Relaxed crystal structures

In2AsP (P-4m2), relaxed in HSEsol:
{"group": "P-4m2", "cell": {"a": 4.208, "c": 5.938}, "sites": [["In", "2g", 0, 0.5, 0.2578], ["As", "1a", 0, 0, 0], ["P", "1c", 0.5, 0.5, 0.5]]}

InGaP2 (R3m), relaxed in HSEsol:
{"group": "R3m", "cell": {"a": 3.982, "c": 19.597}, "sites": [["Ga", "3a", 0, 0, 0], ["In", "3a", 0, 0, 0.5006], ["P", "3a", 0, 0, 0.1194], ["P", "3a", 0, 0, 0.6297]]}

InAlP2 (R3m), relaxed in HSEsol:
{"group": "R3m", "cell": {"a": 3.993, "c": 19.581}, "sites": [["Al", "3a", 0, 0, 0], ["In", "3a", 0, 0, 0.5009], ["P", "3a", 0, 0, 0.1198], ["P", "3a", 0, 0, 0.6303]]}

InAlP2 (I-42d), relaxed in HSEsol:
{"group": "I-42d", "cell": {"a": 5.647, "c": 11.257}, "sites": [["Al", "4a", 0, 0, 0], ["In", "4b", 0, 0, 0.5], ["P", "8d", 0.2245, 0.25, 0.125]]}

InAlP2 (Pmc21), relaxed in HSEsol:
{"group": "Pmc2_1", "cell": {"a": 3.982, "b": 6.894, "c": 6.549}, "sites": [["Al", "2a", 0, 0.3368, 0], ["In", "2b", 0.5, 0.8287, 0.0027], ["P", "2a", 0, 0.3485, 0.3612], ["P", "2b", 0.5, 0.8201, 0.3897]]}

InAl2P3 (Cmc21), relaxed in HSEsol:
{"group": "Cmc2_1", "cell": {"a": 11.801, "b": 6.816, "c": 6.466}, "sites": [["In", "4a", 0, 0.3277, 0], ["Al", "8b", 0.3308, 0.3356, -0.0012], ["P", "4a", 0, 0.3158, 0.3911], ["P", "8b", 0.3241, 0.3426, 0.3653]]}

Al2AsP (Pmc21), relaxed in HSEsol:
{"group": "Pmc2_1", "cell": {"a": 3.92, "b": 6.776, "c": 6.433}, "sites": [["P", "2a", 0, 0.3347, 0], ["As", "2b", 0.5, 0.8316, 0.0005], ["Al", "2a", 0, 0.3399, 0.3689], ["Al", "2b", 0.5, 0.8268, 0.3809]]}

Al4AsP3 (Pm), relaxed in HSEsol:
{"group": "Pm", "cell": {"a": 6.717, "b": 3.886, "c": 6.375, "beta": 90}, "sites": [["P", "1a", 0.334, 0, 0], ["P", "1a", 0.6666, 0, 0.5007], ["As", "1b", 0.8359, 0.5, 0.0021], ["P", "1b", 0.1715, 0.5, 0.4993], ["Al", "1a", 0.3353, 0, 0.3729], ["Al", "1a", 0.6618, 0, 0.8717], ["Al", "1b", 0.8356, 0.5, 0.3851], ["Al", "1b", 0.1753, 0.5, 0.8715]]}

InAlP2 (Cm), relaxed in HSEsol:
{"group": "Cm", "cell": {"a": 6.894, "b": 11.945, "c": 6.544, "beta": 90}, "sites": [["In", "2a", 0.3333, 0, 0], ["Al", "4b", 0.3254, 0.3358, -0.0011], ["Al", "2a", 0.666, 0, 0.4993], ["In", "4b", 0.6578, 0.3306, 0.5011], ["P", "2a", 0.3443, 0, 0.3864], ["P", "4b", 0.3187, 0.3421, 0.3605], ["P", "2a", 0.6797, 0, 0.8627], ["P", "4b", 0.6521, 0.3245, 0.888]]}

InAl2AsP2 (Cmc21), relaxed in HSEsol:
{"group": "Cmc2_1", "cell": {"a": 11.967, "b": 6.884, "c": 6.529}, "sites": [["In", "4a", 0, 0.3206, -0.005], ["Al", "8b", 0.3266, 0.3393, 0.005], ["As", "4a", 0, 0.313, 0.3938], ["P", "8b", 0.3229, 0.3432, 0.3688]]}

AsP3 (R3m), relaxed in HSEsol:
{"group": "R3m", "cell": {"a": 8.481, "c": 5.185}, "sites": [["As", "3a", 0, 0, 0.28], ["P", "9b", 0.0859, -0.0859, -0.0909]]}

In2AlP3 (Cmc21), relaxed in HSEsol:
{"group": "Cmc2_1", "cell": {"a": 12.086, "b": 6.979, "c": 6.619}, "sites": [["Al", "4a", 0, 0.3383, 0], ["In", "8b", 0.3361, 0.3302, 0.0015], ["P", "4a", 0, 0.3512, 0.3588], ["P", "8b", 0.3418, 0.325, 0.3841]]}

AlP (Cmc21), relaxed in HSEsol:
{"group": "Cmc2_1", "cell": {"a": 3.871, "b": 20.059, "c": 6.431}, "sites": [["Al", "4a", 0, 0.0557, 0], ["P", "4a", 0, 0.0547, 0.3696], ["Al", "4a", 0.5, 0.1065, 0.5028], ["P", "4a", 0.5, 0.1083, 0.8735], ["Al", "4a", 0.5, 0.226, 0.8358], ["P", "4a", 0.5, 0.2242, 0.4678]]}

Ga2AsP (R3m), relaxed in HSEsol:
{"group": "R3m", "cell": {"a": 3.905, "c": 19.14}, "sites": [["P", "3a", 0, 0, 0], ["As", "3a", 0, 0, 0.5003], ["Ga", "3a", 0, 0, 0.1226], ["Ga", "3a", 0, 0, 0.6275]]}

Al4AsP3 (I-42m), relaxed in HSEsol:
{"group": "I-42m", "cell": {"a": 5.499, "c": 10.996}, "sites": [["As", "2a", 0, 0, 0], ["P", "2b", 0, 0, 0.5], ["P", "4d", 0, 0.5, 0.25], ["Al", "8i", 0.2556, 0.2556, 0.1271]]}

Al4AsP3 (P-43m), relaxed in HSEsol:
{"group": "P-43m", "cell": {"a": 5.499}, "sites": [["As", "1a", 0, 0, 0], ["P", "3c", 0, 0.5, 0.5], ["Al", "4e", 0.2541, 0.2541, 0.2541]]}
